Relaxed surfaces of MoTaS3 (P21/m)

Miller indices refer to the conventional cell with roughly a = 6.2 Å, b = 3.2 Å, c = 8.8 Å, beta = 103.0°. A slab's termination, or an adsorbate's site, needn't be the most stable one. Unless it was free, the lattice is the bulk crystal's, which may come from another functional.

A (100) slab (4 Mo, 12 S and 4 Ta atoms), relaxed in RPBE with the first 10 atoms held:
20
Lattice="3.2762 0 0 0 8.86 0 0 0 26.9442" pbc="T T F"
S 2.457 4.886 10.779
Mo 0.819 0.384 11.063
S 2.457 7.856 12.116
S 0.819 2.413 12.277
Mo 2.457 1.025 13.33
S 0.819 5.382 13.614
Ta 2.457 6.908 14.605
S 0.819 8.859 15.098
S 2.457 2.819 15.46
Ta 0.819 4.769 15.952
S 0.819 4.277 7.401
Ta 2.457 5.665 8.596
S 0.819 7.48 8.9
S 2.457 1.489 9.333
Ta 0.819 3.354 9.748
S 2.457 6.31 16.952
Mo 0.819 1.763 17.177
S 2.457 0.32 18.156
S 0.819 3.863 18.453
Mo 2.457 2.355 19.197

A (100) slab (4 Mo, 12 S and 4 Ta atoms), relaxed in RPBE with the first 14 atoms held:
20
Lattice="3.2762 0 0 0 8.86 0 0 0 26.9442" pbc="T T F"
Mo 2.457 2.355 6.497
S 0.819 3.863 7.241
S 2.457 0.32 7.538
Mo 0.819 1.763 8.518
S 2.457 6.31 8.742
Ta 0.819 4.769 9.742
S 2.457 2.819 10.235
S 0.819 8.859 10.596
Ta 2.457 6.908 11.089
S 0.819 5.382 12.08
Mo 2.457 1.025 12.364
S 0.819 2.413 13.417
S 2.457 7.856 13.578
Mo 0.819 0.384 14.631
S 2.457 4.783 14.791
Ta 0.819 3.325 15.908
S 2.457 1.469 16.365
S 0.819 7.46 16.693
Ta 2.457 5.64 16.968
S 0.819 4.318 18.227

A (100) slab with H added as an adsorbate (1 H, 8 Mo, 24 S and 8 Ta atoms), relaxed in RPBE with the first 30 atoms held:
41
Lattice="6.5524 0 0 0 8.86 0 0 0 26.9442" pbc="T T F"
S 0.819 4.277 6.151
S 4.095 4.277 6.151
Ta 2.457 5.665 7.346
Ta 5.733 5.665 7.346
S 0.819 7.48 7.65
S 4.095 7.48 7.65
S 2.457 1.489 8.083
S 5.733 1.489 8.083
Ta 0.819 3.354 8.498
Ta 4.095 3.354 8.498
S 2.457 4.886 9.529
S 5.733 4.886 9.529
Mo 0.819 0.384 9.813
Mo 4.095 0.384 9.813
S 2.457 7.856 10.866
S 5.733 7.856 10.866
S 0.819 2.413 11.027
S 4.095 2.413 11.027
Mo 2.457 1.025 12.08
Mo 5.733 1.025 12.08
S 0.819 5.382 12.364
S 4.095 5.382 12.364
Ta 2.457 6.908 13.355
Ta 5.733 6.908 13.355
S 0.819 8.859 13.848
S 4.095 8.859 13.848
S 2.457 2.819 14.21
S 5.733 2.819 14.21
Ta 0.819 4.769 14.702
Ta 4.095 4.769 14.702
S 2.467 6.301 15.706
S 5.723 6.301 15.706
Mo 0.823 1.757 15.86
Mo 4.095 1.741 15.991
S 2.422 0.325 16.931
S 5.769 0.326 16.928
S 0.818 3.898 17.112
S 4.097 3.765 17.307
Mo 5.915 2.349 18.007
Mo 2.276 2.352 18.006
H 0.822 1.825 19.185

A (100) slab with H added as an adsorbate (1 H, 8 Mo, 24 S and 8 Ta atoms), relaxed in RPBE with the first 30 atoms held:
41
Lattice="6.5524 0 0 0 8.86 0 0 0 26.9442" pbc="T T F"
S 0.819 4.277 6.151
S 4.095 4.277 6.151
Ta 2.457 5.665 7.346
Ta 5.733 5.665 7.346
S 0.819 7.48 7.65
S 4.095 7.48 7.65
S 2.457 1.489 8.083
S 5.733 1.489 8.083
Ta 0.819 3.354 8.498
Ta 4.095 3.354 8.498
S 2.457 4.886 9.529
S 5.733 4.886 9.529
Mo 0.819 0.384 9.813
Mo 4.095 0.384 9.813
S 2.457 7.856 10.866
S 5.733 7.856 10.866
S 0.819 2.413 11.027
S 4.095 2.413 11.027
Mo 2.457 1.025 12.08
Mo 5.733 1.025 12.08
S 0.819 5.382 12.364
S 4.095 5.382 12.364
Ta 2.457 6.908 13.355
Ta 5.733 6.908 13.355
S 0.819 8.859 13.848
S 4.095 8.859 13.848
S 2.457 2.819 14.21
S 5.733 2.819 14.21
Ta 0.819 4.769 14.702
Ta 4.095 4.769 14.702
S 2.457 6.292 15.711
S 5.733 6.309 15.701
Mo 0.804 1.752 15.936
Mo 4.111 1.751 15.939
S 2.456 0.318 16.895
S 5.735 0.291 16.912
S 0.795 3.859 17.201
S 4.117 3.856 17.205
Mo 2.451 2.375 17.94
Mo 5.736 2.327 17.953
H 2.415 1.607 19.511

A (100) slab with N added as an adsorbate (8 Mo, 1 N, 24 S and 8 Ta atoms), relaxed in RPBE with the first 30 atoms held:
41
Lattice="6.5524 0 0 0 8.86 0 0 0 26.9442" pbc="T T F"
S 0.819 4.277 6.151
S 4.095 4.277 6.151
Ta 2.457 5.665 7.346
Ta 5.733 5.665 7.346
S 0.819 7.48 7.65
S 4.095 7.48 7.65
S 2.457 1.489 8.083
S 5.733 1.489 8.083
Ta 0.819 3.354 8.498
Ta 4.095 3.354 8.498
S 2.457 4.886 9.529
S 5.733 4.886 9.529
Mo 0.819 0.384 9.813
Mo 4.095 0.384 9.813
S 2.457 7.856 10.866
S 5.733 7.856 10.866
S 0.819 2.413 11.027
S 4.095 2.413 11.027
Mo 2.457 1.025 12.08
Mo 5.733 1.025 12.08
S 0.819 5.382 12.364
S 4.095 5.382 12.364
Ta 2.457 6.908 13.355
Ta 5.733 6.908 13.355
S 0.819 8.859 13.848
S 4.095 8.859 13.848
S 2.457 2.819 14.21
S 5.733 2.819 14.21
Ta 0.819 4.769 14.702
Ta 4.095 4.769 14.702
S 2.471 6.301 15.706
S 5.723 6.311 15.704
Mo 0.686 1.754 15.843
Mo 4.281 1.777 15.928
S 2.483 0.425 16.871
S 0.836 3.842 17.023
S 5.785 0.34 17.112
S 4.147 3.691 17.484
Mo 2.189 2.315 18.138
Mo 6.114 2.328 18.24
N 0.938 1.917 19.51

A (100) slab (8 Mo, 24 S and 8 Ta atoms), relaxed in RPBE with the first 30 atoms held:
40
Lattice="6.5524 0 0 0 8.86 0 0 0 26.9442" pbc="T T F"
S 0.819 4.277 6.151
S 4.095 4.277 6.151
Ta 2.457 5.665 7.346
Ta 5.733 5.665 7.346
S 0.819 7.48 7.65
S 4.095 7.48 7.65
S 2.457 1.489 8.083
S 5.733 1.489 8.083
Ta 0.819 3.354 8.498
Ta 4.095 3.354 8.498
S 2.457 4.886 9.529
S 5.733 4.886 9.529
Mo 0.819 0.384 9.813
Mo 4.095 0.384 9.813
S 2.457 7.856 10.866
S 5.733 7.856 10.866
S 0.819 2.413 11.027
S 4.095 2.413 11.027
Mo 2.457 1.025 12.08
Mo 5.733 1.025 12.08
S 0.819 5.382 12.364
S 4.095 5.382 12.364
Ta 2.457 6.908 13.355
Ta 5.733 6.908 13.355
S 0.819 8.859 13.848
S 4.095 8.859 13.848
S 2.457 2.819 14.21
S 5.733 2.819 14.21
Ta 0.819 4.769 14.702
Ta 4.095 4.769 14.702
S 2.457 6.308 15.703
S 5.734 6.309 15.703
Mo 0.818 1.758 15.932
Mo 4.095 1.757 15.931
S 2.457 0.318 16.915
S 5.733 0.318 16.916
S 0.82 3.863 17.2
S 4.095 3.863 17.2
Mo 2.457 2.357 17.948
Mo 5.733 2.357 17.948
